Relaxed crystal structures

InGe (F-43m), relaxed in r2SCAN+rVV10:
{"group": "F-43m", "cell": {"a": 6.119}, "sites": [["In", "4a", 0, 0, 0], ["Ge", "4c", 0.25, 0.25, 0.25]]}
